Relaxed structures from a DFT study of these cases:
- a Si dangling bond (backed by three N) with B in place of the Si near the interface of SiO2 on Si3N4
- a Si dangling bond (backed by three N) near the interface of SiO2 on Si3N4

They can include metastable forms and reference structures, such as a clean host or a free molecule. Learned potentials proposed many of the starting structures, and made any amorphous part.

A periodic cell (BH10N81O75Si96, charge -2), relaxed in r2SCAN:
263
Lattice="11.3 0 0 0 11.3 0 0.0291 0.0511 25.4063" pbc="T T T"
O 6.312 10.076 0.113
Si 6.888 8.56 0.23
N 1.795 6.424 0.341
Si 3.234 9.661 0.319
O 10.541 10.529 0.304
O 9.014 5.879 0.367
N 10.727 7.819 0.422
Si 9.66 2.198 0.673
O 5.02 5.858 0.76
N 4.208 8.29 0.79
O 11.117 2.896 0.888
N 1.702 9.204 0.908
Si 1.186 1.965 1.032
Si 6.154 4.742 1.083
N 3.801 11.066 1.09
N 8.342 3.051 1.283
Si 3.498 3.799 1.339
Si 5.539 10.847 1.274
Si 10.025 6.579 1.433
N 6.301 0.981 1.575
O 2.58 2.496 1.645
N 5.115 3.452 1.69
N 9.288 0.805 1.788
N 6.659 7.88 1.796
Si 10.658 11.068 1.875
N 11.218 5.469 2.008
Si 1.544 6.088 1.977
Si 7.803 1.541 2.056
N 0.704 0.828 2.179
N 2.742 4.944 2.338
N 7.136 5.23 2.43
Si 5.06 8.322 2.354
Si 1.35 9.112 2.627
Si 5.535 2.089 2.701
Si 8.064 3.84 2.803
N 5.254 9.956 2.771
N 9.175 7.08 2.912
N 11.022 9.714 2.851
Si 3.801 10.903 2.892
Si 7.421 6.878 2.972
H 10.299 9.019 3.003
N 1.542 7.46 3.106
N 7.098 2.483 3.385
H 3.709 6.735 3.439
Si 11.01 4.598 3.489
N 4.367 1.121 3.566
N 2.434 10.094 3.567
N 0.904 3.396 3.718
N 4.425 7.411 3.66
Si 0.714 1.671 3.793
N 9.503 3.836 3.751
Si 2.449 4.195 3.86
H 9.75 1.905 4.097
N 10.46 1.251 4.39
Si 9.706 6.723 4.574
N 6.835 7.373 4.568
N 3.637 3.403 4.715
N 11.207 5.985 4.655
N 1.963 1.111 4.821
Si 1.462 6.823 4.789
N 2.457 5.504 4.881
Si 3.553 1.76 4.974
N 8.478 5.569 5.141
Si 1.924 10.713 5.142
H 7.412 2.453 5.221
Si 5.24 7.189 5.168
Si 9.031 4.016 5.475
N 0.335 10.436 5.686
Si 10.264 0.337 5.77
N 9.28 7.812 5.849
Si 7.797 6.866 5.924
N 8.058 2.712 5.971
N 4.908 5.678 5.999
Si 3.454 4.697 6.115
N 1.938 7.75 6.198
H 10.945 4.898 6.349
N 8.896 10.718 6.269
N 3.125 10.318 6.368
N 5.095 8.35 6.517
N 4.074 1.417 6.605
N 10.221 4.248 6.632
Si 3.412 8.645 6.847
Si 9.272 9.128 6.9
B 3.76 0.107 7.181
N 10.709 0.914 7.286
Si 5.805 5.288 7.423
N 7.015 6.595 7.403
Si 0.317 10.689 7.388
Si 4.323 2.977 7.501
N 2.246 5.209 7.463
Si 7.402 2.501 7.563
N 6.04 3.553 7.633
Si 1.872 6.828 7.748
N 7.691 9.198 7.743
Si 6.328 8.175 7.841
Si 7.919 10.947 7.755
N 6.726 0.903 7.893
N 10.734 9.333 7.965
N 1.557 0.251 8.187
N 0.586 3.188 8.328
Si 10.251 3.818 8.251
N 3.195 7.754 8.344
Si 0.473 1.536 8.435
N 8.892 2.771 8.515
N 4.094 11.093 8.607
Si 1.994 4.06 8.698
N 3.314 3.022 8.933
N 4.929 5.566 8.857
N 0.619 7.02 8.967
N 8.84 11.232 9.179
Si 5.551 0.546 9.271
Si 0.237 8.657 9.306
Si 4.302 7.024 9.447
N 5.608 8.165 9.453
Si 2.546 11.063 9.478
Si 9.343 1.526 9.604
H 5.181 4.897 9.573
N 10.213 4.926 9.561
N 1.677 9.606 9.894
N 11.017 1.309 9.99
H 9.325 4.999 10.035
N 1.678 4.832 10.227
Si 0.251 5.786 10.188
N 6.433 10.642 10.188
N 5.191 1.729 10.338
Si 3.659 2.283 10.492
Si 7.968 11.23 10.643
N 2.33 1.053 10.719
Si 5.84 9.189 10.802
N 10.873 8.738 10.89
N 8.376 1.627 10.995
N 3.828 6.522 11.045
H 8.767 7.094 11.034
Si 0.62 0.917 11.37
Si 2.886 5.046 11.402
Si 1.137 9.269 11.477
Si 9.952 7.586 11.748
N 3.606 3.525 11.783
N 11.141 6.299 11.834
O 6.987 8.774 11.928
N 4.433 9.221 11.897
N 8.654 10.788 12.205
Si 3.732 7.685 12.301
N 0.873 10.718 12.305
N 2.005 8.074 12.431
Si 9.035 1.196 12.48
N 10.733 1.642 12.611
O 2.203 5.487 12.832
O 5.619 4.769 12.937
Si 1.11 6.671 12.938
Si 7.392 9.979 12.977
N 6.05 11.106 13.043
Si 4.515 3.579 13.259
N 9.606 8.213 13.31
Si 4.569 10.291 13.292
H 10.127 9.073 13.458
O 3.214 11.155 13.547
O 8.025 1.652 13.703
O 5.385 2.302 13.693
N 4.649 7.093 13.746
Si 1.646 10.789 13.807
Si 6.003 6.006 13.895
O 7.458 6.787 13.89
Si 6.481 1.183 13.964
Si 0.085 1.939 14.128
O 1.188 3.114 14.179
O 0.772 6.926 14.526
Si 8.407 7.991 14.5
O 0.876 0.617 14.648
O 3.595 3.816 14.648
N 7.551 9.478 14.636
O 1.452 9.485 14.724
N 4.818 9.586 14.895
O 10.261 2.273 15.23
Si 4.49 7.957 15.228
O 6.194 5.214 15.318
Si 2.24 3.326 15.403
O 6.376 0.558 15.487
Si 1.491 8.056 15.451
Si 6.267 10.219 15.61
O 3.015 7.663 15.809
O 9.108 7.797 15.952
O 2.428 1.902 16.235
O 5.581 7.436 16.351
O 1.493 4.369 16.465
Si 6.305 6.016 16.705
Si 10.245 2.018 16.813
O 10.458 5.783 16.822
O 0.804 8.238 16.903
O 8.76 1.535 17.163
Si 9.282 6.817 17.217
O 6.172 9.967 17.233
Si 1.696 0.912 17.343
O 0.088 0.983 17.271
O 7.794 6.156 17.347
Si 0.183 4.678 17.408
O 1.971 10.586 17.473
O 10.564 3.371 17.612
O 5.467 5.141 17.74
Si 1.221 9.266 18.095
O 4.703 2.78 18.333
Si 7.981 1.782 18.544
O 7.292 3.252 18.575
O 9.676 7.525 18.64
Si 5.846 10.763 18.607
O 4.386 0.15 18.748
O 6.835 0.705 18.727
O 2.274 1.574 18.715
Si 5.81 3.907 18.706
O 11.102 9.73 18.74
O 0.581 5.146 18.894
Si 3.842 1.64 19.099
O 2.095 8.412 19.202
Si 9.991 8.853 19.531
O 9.057 1.484 19.708
O 8.573 9.587 19.764
O 6.044 9.829 19.929
O 5.734 4.596 20.16
O 3.84 6.556 20.191
Si 0.743 4.973 20.49
Si 2.511 7.468 20.476
O 3.948 2.117 20.639
O 1.851 3.806 20.682
O 1.326 6.434 20.939
Si 7.381 9.826 20.853
O 10.616 8.725 21.036
Si 4.841 5.599 21.062
Si 8.979 0.971 21.242
O 10.667 4.528 21.282
Si 3.138 3.235 21.48
O 7.673 11.308 21.5
O 10.249 11.339 21.601
O 2.895 8.437 21.726
O 3.99 4.535 21.948
O 5.815 6.512 21.944
O 8.971 2.39 22.03
O 7.295 8.677 21.993
Si 10.848 9.93 22.132
O 1.128 10.233 22.362
Si 10.065 3.525 22.457
O 2.67 2.429 22.772
Si 6.835 7.362 22.862
O 11.307 2.636 22.961
Si 2.192 9.175 22.976
O 8.113 6.437 23.257
O 10.135 9.42 23.479
Si 1.424 2.893 23.665
O 9.371 4.303 23.696
O 1.459 4.574 23.724
O 1.275 8.12 23.8
O 3.677 6.491 23.985
O 3.227 9.79 24.067
Si 8.356 5.33 24.442
N 6.125 7.729 24.367
Si 2.538 5.459 24.583
H 9.549 1.779 24.702
O 1.532 1.819 24.871
O 6.949 4.715 25.006
Si 4.719 7.102 25.112
Si 9.977 9.216 25.078
O 3.346 4.192 25.186
O 8.452 8.838 25.307
Si 1.085 7.948 25.4

A periodic cell (BH10N81O75Si96), relaxed in HSE06:
263
Lattice="11.3 0 0 0 11.3 0 0.0291 0.0511 25.4063" pbc="T T T"
Si 1.068 7.941 0.01
O 6.322 10.147 0.15
Si 6.882 8.625 0.25
Si 3.233 9.734 0.325
O 10.519 10.575 0.332
O 9.038 5.891 0.367
N 1.822 6.475 0.379
N 10.739 7.865 0.449
Si 9.661 2.252 0.698
O 5.012 5.924 0.802
N 4.214 8.374 0.82
N 1.7 9.271 0.906
O 11.108 2.95 0.959
Si 1.177 2.024 1.067
Si 6.145 4.801 1.09
N 3.796 11.144 1.115
N 8.327 3.096 1.291
Si 3.499 3.834 1.35
Si 5.529 10.911 1.297
Si 10.032 6.612 1.422
N 6.286 1.04 1.629
O 2.577 2.541 1.691
N 5.111 3.516 1.738
N 9.286 0.87 1.825
N 6.644 7.96 1.833
Si 10.643 11.124 1.888
N 11.231 5.514 2.026
Si 1.554 6.132 2
Si 7.798 1.6 2.073
N 0.702 0.877 2.216
N 2.742 4.956 2.376
N 7.135 5.284 2.43
Si 5.054 8.42 2.382
Si 1.335 9.198 2.604
Si 5.542 2.158 2.735
Si 8.063 3.898 2.798
N 5.237 10.056 2.813
N 9.168 7.11 2.903
N 11.01 9.776 2.87
Si 3.789 11.016 2.914
Si 7.411 6.923 2.961
H 10.303 9.056 2.96
N 1.506 7.547 3.099
N 7.104 2.551 3.408
Si 11.008 4.626 3.48
H 3.637 6.899 3.477
N 2.424 10.171 3.558
N 4.336 1.268 3.657
N 9.515 3.854 3.741
N 4.413 7.502 3.694
Si 0.721 1.691 3.825
N 0.896 3.421 3.76
Si 2.406 4.22 3.888
H 9.744 1.881 4.095
N 10.474 1.274 4.432
Si 9.67 6.718 4.538
N 6.829 7.385 4.581
N 11.184 6.013 4.664
Si 1.381 6.935 4.747
N 2.421 5.653 4.756
N 1.963 1.146 4.899
Si 3.536 1.814 5.139
N 3.447 3.497 5.065
N 8.437 5.558 5.095
Si 1.924 10.733 5.132
H 7.437 2.455 5.157
Si 5.245 7.244 5.17
Si 9.026 4.025 5.448
N 0.347 10.42 5.688
Si 10.285 0.303 5.762
N 8.059 2.711 5.934
Si 7.786 6.844 5.916
N 9.269 7.767 5.852
Si 3.318 4.995 5.989
N 4.86 5.706 6.033
N 1.928 7.754 6.211
N 8.927 10.665 6.248
N 3.116 10.292 6.342
H 10.824 5.024 6.378
N 5.102 8.354 6.541
N 10.15 4.321 6.655
N 4.085 1.369 6.753
Si 3.416 8.642 6.857
Si 9.291 9.077 6.887
B 3.727 0.02 7.192
N 10.696 0.861 7.305
N 2.288 5.196 7.39
Si 5.785 5.263 7.424
N 6.997 6.548 7.389
Si 0.319 10.65 7.39
Si 7.427 2.462 7.5
N 6.003 3.506 7.582
Si 1.87 6.834 7.736
N 7.705 9.157 7.729
Si 7.968 10.892 7.708
N 6.746 0.825 7.802
Si 6.338 8.141 7.842
N 10.736 9.29 7.955
Si 4.628 2.508 8.064
N 1.574 0.226 8.17
Si 10.211 3.81 8.242
N 0.551 3.176 8.268
N 3.204 7.719 8.338
Si 0.478 1.515 8.412
N 8.875 2.729 8.488
Si 1.932 4.074 8.624
N 4.095 10.868 8.58
N 3.232 3.08 8.862
N 4.917 5.525 8.854
N 0.603 6.961 8.927
Si 5.586 0.328 9.099
N 8.818 11.196 9.167
Si 0.221 8.6 9.294
Si 4.317 7.005 9.44
Si 2.54 10.967 9.448
N 5.63 8.136 9.453
Si 9.354 1.482 9.575
H 5.266 4.949 9.61
N 10.198 4.882 9.579
N 5.061 1.815 9.655
N 1.659 9.544 9.865
N 11.037 1.285 9.968
H 9.345 4.898 10.116
N 1.689 4.828 10.161
Si 0.239 5.75 10.188
N 6.391 10.655 10.226
Si 3.545 2.282 10.392
Si 7.966 11.212 10.642
N 2.374 0.993 10.671
Si 5.846 9.145 10.819
N 10.878 8.671 10.881
N 8.381 1.603 10.966
N 3.856 6.486 11.024
H 8.774 7.024 11.045
Si 2.915 5.017 11.336
Si 0.607 0.86 11.364
Si 1.142 9.204 11.461
N 3.662 3.47 11.684
N 11.156 6.25 11.829
Si 9.952 7.529 11.762
O 7.029 8.759 11.893
N 4.452 9.168 11.893
N 8.658 10.771 12.183
Si 3.748 7.633 12.302
N 0.911 10.672 12.263
N 2.021 8.012 12.388
Si 9.042 1.174 12.464
N 10.747 1.589 12.585
O 2.224 5.416 12.765
O 5.585 4.738 12.924
Si 1.141 6.611 12.923
Si 7.417 9.944 12.976
N 6.063 11.063 13.007
Si 4.507 3.533 13.235
N 9.592 8.17 13.307
Si 4.592 10.237 13.294
H 10.168 8.98 13.508
O 3.239 11.108 13.499
O 5.386 2.24 13.577
O 8.015 1.635 13.659
N 4.642 7.054 13.737
Si 1.677 10.743 13.781
Si 6.484 1.143 13.936
Si 5.994 5.964 13.899
O 7.438 6.761 13.874
Si 0.085 1.881 14.122
O 1.152 3.083 14.186
O 0.826 6.882 14.503
Si 8.394 7.949 14.506
O 0.908 0.571 14.603
O 3.57 3.731 14.589
N 7.554 9.451 14.626
O 1.484 9.427 14.666
N 4.837 9.546 14.879
O 10.229 2.151 15.194
Si 4.507 7.919 15.227
O 6.19 5.167 15.307
O 6.37 0.531 15.448
Si 2.219 3.29 15.402
Si 1.517 8.023 15.446
Si 6.27 10.194 15.613
O 3.038 7.634 15.81
O 9.096 7.767 15.947
O 2.406 1.879 16.232
O 5.619 7.4 16.314
O 1.511 4.367 16.44
Si 6.323 5.973 16.698
Si 10.232 1.987 16.793
O 10.493 5.805 16.828
O 0.824 8.241 16.88
O 8.749 1.538 17.17
Si 9.288 6.8 17.226
O 6.148 9.97 17.226
O 0.084 0.973 17.268
O 7.813 6.109 17.322
Si 1.689 0.901 17.366
Si 0.198 4.669 17.388
O 10.562 3.373 17.513
O 1.963 10.58 17.478
O 5.472 5.121 17.731
Si 1.222 9.254 18.096
O 4.692 2.792 18.382
Si 7.975 1.784 18.555
O 7.282 3.247 18.594
O 9.65 7.521 18.646
Si 5.838 10.767 18.611
O 6.839 0.696 18.709
O 2.273 1.574 18.721
Si 5.809 3.913 18.732
O 11.097 9.696 18.734
O 4.385 0.161 18.759
O 0.586 5.082 18.886
Si 3.834 1.642 19.13
O 2.103 8.41 19.193
Si 9.979 8.846 19.543
O 9.05 1.493 19.716
O 8.565 9.58 19.778
O 6.041 9.833 19.924
O 5.749 4.639 20.166
O 3.846 6.579 20.217
Si 0.742 4.968 20.487
Si 2.508 7.478 20.478
O 3.922 2.105 20.673
O 1.848 3.813 20.718
O 1.317 6.439 20.904
Si 7.371 9.84 20.856
O 10.605 8.741 21.049
Si 4.848 5.62 21.079
Si 8.973 0.982 21.248
O 10.662 4.541 21.281
Si 3.139 3.246 21.505
O 7.666 11.322 21.497
O 10.237 0.049 21.617
O 2.869 8.453 21.732
O 8.979 2.398 22.038
O 4.003 4.543 21.951
O 5.805 6.529 21.985
O 7.27 8.707 22.009
Si 10.838 9.945 22.142
O 1.114 10.251 22.38
Si 10.053 3.55 22.456
O 2.67 2.473 22.817
Si 6.819 7.401 22.881
O 11.299 2.695 23.002
Si 2.189 9.204 22.982
O 8.1 6.489 23.289
O 10.136 9.444 23.504
Si 1.419 2.95 23.688
O 9.334 4.329 23.682
O 1.466 4.626 23.769
O 1.29 8.146 23.824
O 3.687 6.544 24.025
O 3.22 9.835 24.078
Si 8.348 5.363 24.442
N 6.122 7.788 24.398
Si 2.553 5.507 24.607
H 9.578 1.825 24.73
O 1.519 1.893 24.913
O 6.939 4.768 25.029
Si 4.72 7.167 25.146
Si 9.974 9.257 25.096
O 3.363 4.239 25.21
O 8.457 8.877 25.366

A periodic cell (BH10N81O75Si96, charge -1, net moment 1 μB), relaxed in HSE06:
263
Lattice="11.3 0 0 0 11.3 0 0.0291 0.0511 25.4063" pbc="T T T"
Si 1.073 7.915 0.016
O 6.327 10.11 0.142
Si 6.892 8.59 0.248
Si 3.244 9.694 0.333
O 10.536 10.546 0.33
O 9.043 5.878 0.365
N 1.82 6.447 0.376
N 10.743 7.839 0.445
Si 9.672 2.219 0.7
O 5.028 5.884 0.789
N 4.225 8.331 0.811
O 11.122 2.919 0.937
N 1.713 9.231 0.919
Si 1.193 1.998 1.062
Si 6.161 4.764 1.095
N 3.81 11.101 1.115
N 8.343 3.068 1.297
Si 5.543 10.872 1.298
Si 3.508 3.817 1.365
Si 10.039 6.589 1.43
N 6.304 1.003 1.619
O 2.587 2.519 1.684
N 5.122 3.48 1.732
N 9.299 0.836 1.817
N 6.659 7.915 1.82
Si 10.664 11.095 1.891
N 11.234 5.488 2.026
Si 1.557 6.107 2.005
Si 7.811 1.567 2.076
N 0.717 0.851 2.205
N 2.752 4.95 2.378
N 7.149 5.253 2.432
Si 5.067 8.367 2.376
Si 1.354 9.148 2.626
Si 5.549 2.116 2.733
Si 8.075 3.866 2.808
N 5.254 10.002 2.802
N 9.181 7.096 2.904
N 11.029 9.742 2.868
Si 3.806 10.96 2.917
Si 7.425 6.895 2.973
H 10.312 9.033 2.981
N 1.533 7.496 3.117
N 7.113 2.514 3.405
Si 11.022 4.609 3.495
H 3.689 6.796 3.455
N 4.365 1.19 3.636
N 2.437 10.13 3.567
N 4.423 7.451 3.678
Si 0.737 1.68 3.816
N 0.912 3.407 3.751
N 9.522 3.841 3.753
Si 2.438 4.208 3.898
H 9.775 1.916 4.112
N 10.483 1.263 4.411
Si 9.694 6.714 4.546
N 6.833 7.388 4.573
N 11.203 5.993 4.665
Si 1.439 6.864 4.78
N 1.976 1.123 4.87
N 3.544 3.438 4.919
N 2.461 5.571 4.855
Si 3.559 1.777 5.096
N 8.445 5.566 5.085
Si 1.927 10.719 5.136
H 7.468 2.426 5.171
Si 5.243 7.209 5.17
Si 9.026 4.033 5.461
N 0.345 10.43 5.69
Si 10.286 0.316 5.759
N 9.282 7.776 5.847
N 8.09 2.698 5.94
Si 7.792 6.854 5.912
N 4.893 5.69 6.014
Si 3.409 4.805 6.096
N 1.927 7.761 6.208
N 8.93 10.677 6.246
H 10.813 5.05 6.407
N 3.113 10.298 6.352
N 5.095 8.348 6.526
N 4.077 1.384 6.724
N 10.126 4.358 6.68
Si 3.413 8.639 6.851
Si 9.293 9.09 6.884
B 3.727 0.047 7.188
N 10.695 0.88 7.3
N 2.234 5.213 7.423
Si 5.799 5.264 7.413
N 7.009 6.572 7.388
Si 0.32 10.672 7.39
Si 7.434 2.476 7.511
N 6.078 3.543 7.61
Si 1.86 6.84 7.737
N 7.704 9.173 7.723
Si 7.965 10.908 7.706
N 6.758 0.84 7.783
Si 6.335 8.154 7.827
Si 4.521 2.702 7.943
N 10.733 9.315 7.959
N 1.566 0.251 8.178
N 0.503 3.202 8.302
Si 10.184 3.84 8.266
N 3.194 7.735 8.341
Si 0.469 1.54 8.414
N 8.882 2.736 8.503
N 4.09 10.913 8.58
Si 1.88 4.109 8.655
N 3.135 3.076 8.904
N 4.936 5.547 8.855
N 0.595 6.995 8.945
Si 5.566 0.427 9.065
N 8.809 11.209 9.175
Si 0.218 8.629 9.297
Si 4.315 7.018 9.43
N 5.618 8.169 9.442
Si 2.545 10.995 9.448
Si 9.358 1.491 9.581
N 5.046 1.915 9.594
N 10.164 4.932 9.591
H 5.293 4.973 9.609
N 1.658 9.571 9.872
N 11.037 1.285 9.977
H 9.315 4.935 10.135
N 1.645 4.852 10.202
Si 0.213 5.79 10.198
N 6.35 10.726 10.221
Si 3.547 2.299 10.379
Si 7.936 11.247 10.634
N 2.384 0.991 10.698
Si 5.821 9.201 10.79
N 10.873 8.705 10.887
N 8.379 1.63 10.971
N 3.844 6.502 11.021
H 8.762 7.068 11.052
Si 2.895 5.033 11.342
Si 0.62 0.87 11.362
Si 1.141 9.227 11.463
N 3.646 3.487 11.696
N 11.135 6.285 11.847
Si 9.945 7.569 11.763
O 7.002 8.798 11.871
N 4.436 9.195 11.891
N 8.638 10.794 12.178
Si 3.74 7.654 12.29
N 0.901 10.685 12.281
N 2.015 8.036 12.401
Si 9.037 1.189 12.461
N 10.743 1.599 12.59
O 2.219 5.445 12.782
O 5.586 4.756 12.922
Si 1.13 6.635 12.926
Si 7.398 9.967 12.964
N 6.047 11.086 13.02
Si 4.5 3.554 13.227
N 9.586 8.212 13.309
Si 4.576 10.256 13.293
H 10.136 9.044 13.49
O 3.228 11.128 13.524
O 5.384 2.268 13.593
O 8.012 1.648 13.666
N 4.644 7.075 13.733
Si 1.666 10.757 13.791
Si 6.478 1.165 13.941
Si 5.994 5.986 13.886
O 7.438 6.784 13.866
Si 0.079 1.892 14.121
O 1.151 3.091 14.187
O 0.813 6.9 14.51
Si 8.388 7.977 14.498
O 0.896 0.584 14.621
O 3.57 3.753 14.597
N 7.543 9.471 14.62
O 1.477 9.447 14.689
N 4.826 9.562 14.883
O 10.23 2.174 15.201
Si 4.503 7.933 15.221
O 6.2 5.189 15.296
Si 2.22 3.301 15.397
Si 1.514 8.035 15.447
O 6.364 0.551 15.457
Si 6.262 10.213 15.604
O 3.035 7.643 15.808
O 9.086 7.781 15.945
O 2.412 1.89 16.233
O 5.607 7.41 16.32
O 1.502 4.369 16.444
Si 6.32 5.985 16.69
Si 10.234 1.996 16.796
O 10.483 5.809 16.825
O 0.827 8.242 16.889
O 8.756 1.529 17.176
Si 9.282 6.811 17.218
O 6.156 9.977 17.222
O 0.089 0.986 17.275
O 7.806 6.123 17.326
Si 1.694 0.908 17.36
Si 0.189 4.674 17.387
O 10.551 3.38 17.525
O 1.964 10.585 17.481
O 5.477 5.115 17.717
Si 1.226 9.258 18.099
O 4.704 2.784 18.368
Si 7.982 1.778 18.558
O 7.291 3.244 18.591
O 9.653 7.527 18.639
Si 5.845 10.764 18.609
O 6.842 0.696 18.72
O 2.282 1.574 18.718
Si 5.817 3.909 18.718
O 11.102 9.701 18.739
O 4.391 0.155 18.758
O 0.581 5.088 18.886
Si 3.844 1.638 19.122
O 2.106 8.414 19.199
Si 9.984 8.846 19.541
O 9.054 1.484 19.721
O 8.571 9.58 19.777
O 6.049 9.826 19.922
O 5.751 4.634 20.152
O 3.848 6.573 20.209
Si 0.747 4.962 20.485
Si 2.512 7.473 20.479
O 3.935 2.105 20.662
O 1.858 3.809 20.703
O 1.322 6.433 20.903
Si 7.377 9.829 20.858
O 10.609 8.729 21.046
Si 4.852 5.614 21.069
Si 8.98 0.969 21.253
O 10.672 4.526 21.282
Si 3.145 3.239 21.497
O 7.672 11.31 21.502
O 10.244 11.333 21.616
O 2.876 8.439 21.736
O 4.01 4.535 21.941
O 8.99 2.385 22.041
O 5.814 6.52 21.968
O 7.281 8.689 22.002
Si 10.845 9.929 22.146
O 1.121 10.233 22.379
Si 10.068 3.534 22.461
O 2.678 2.457 22.802
Si 6.831 7.379 22.877
O 11.316 2.673 22.993
Si 2.193 9.185 22.991
O 8.107 6.458 23.277
O 10.143 9.426 23.502
Si 1.434 2.928 23.689
O 9.353 4.315 23.684
O 1.479 4.603 23.759
O 1.291 8.128 23.826
O 3.693 6.512 24.021
O 3.225 9.811 24.082
Si 8.358 5.342 24.446
N 6.132 7.756 24.389
Si 2.558 5.481 24.615
H 9.576 1.802 24.728
O 1.538 1.866 24.904
O 6.954 4.735 25.026
Si 4.732 7.13 25.141
Si 9.984 9.232 25.099
O 3.361 4.213 25.219
O 8.462 8.853 25.346
